Relaxed point defects in K2CaOsO6 (Fm-3m)

Each is one defect in a periodic cell, named by the atoms that it adds and removes. Nearby atoms may have rearranged, and its site needn't be the most stable one. Unless it was free, the lattice is the bulk crystal's, which may come from another functional.

One O vacancy (Ca6K12O35Os6, net moment 0.8 μB), relaxed in r2SCAN:
59
Lattice="8.2969 4.1485 -4.1485 4.1485 -8.2969 -4.1485 -16.5939 20.7423 4.1485" pbc="T T T"
O 8.329 -0.016 -6.44
K 6.163 1.978 -6.229
O 8.309 -4.149 -5.999
O 4.077 -6.429 -4.156
Ca 4.169 -4.149 -4.151
O 2.308 0.004 -4.185
O 0.01 6.004 -4.219
O 4.165 6.458 -4.168
Ca 0.035 8.293 -4.166
O 0.037 10.596 -4.187
O 4.146 -1.85 -4.14
Os 4.151 -0.005 -4.147
O 5.998 -0.018 -4.11
O 4.166 1.848 -4.144
O 6.421 4.147 -4.135
Os 0.018 4.152 -4.144
O 1.868 4.153 -4.146
Ca 4.132 4.151 -4.14
Os 8.209 4.153 -4.139
O 2.302 8.299 -4.104
O -1.829 12.425 -4.145
O -3.492 16.615 -2.518
O 0.016 4.214 -2.3
O -4.077 8.292 -2.292
O 0.013 12.418 -2.284
K 2.151 -2.205 -2.151
K -2.133 2.181 -2.082
K 2.148 2.211 -2.144
K -2.049 6.244 -2.073
K 2.084 6.236 -2.058
K -6.198 10.367 -2.068
K -2.054 10.353 -2.082
K -6.288 14.421 -2.055
K -6.284 18.761 -2.052
K -2.01 14.387 -1.995
O -4.202 4.191 -1.855
O 0.031 8.295 -1.858
O -4.139 12.384 -1.838
O 0.647 -0.003 -1.618
O -6.416 16.54 -0.064
Os -4.151 4.162 0.004
O -2.3 4.18 -0.035
Os -8.279 8.304 0.017
Ca -4.1 8.313 0.035
O -8.352 10.172 0.035
Ca -8.194 12.45 0.004
O -5.996 12.447 0.009
O -8.346 14.725 0.006
O -10.119 16.618 0.015
Os -8.273 16.592 0.002
O -8.249 18.434 0.009
Ca -8.291 20.746 0.013
O -8.354 23.032 0.023
O -4.164 6.022 0.051
O -6.417 8.354 0.078
O -4.137 10.596 0.078
O -12.496 20.746 1.867
K -10.279 14.676 2.177
O -12.377 16.63 2.318
